Relaxed crystal structures

N2SeS2O2 (C2/c), relaxed in r2SCAN+rVV10:
{"group": "C2/c", "cell": {"a": 16.159, "b": 4.429, "c": 6.869, "beta": 98.18}, "sites": [["N", "8f", 0.074, 0.0932, 0.1921], ["Se", "4e", 0, 0.3764, 0.25], ["S", "8f", 0.1579, 0.1686, 0.1234], ["O", "8f", 0.1778, 0.4893, 0.0999]]}
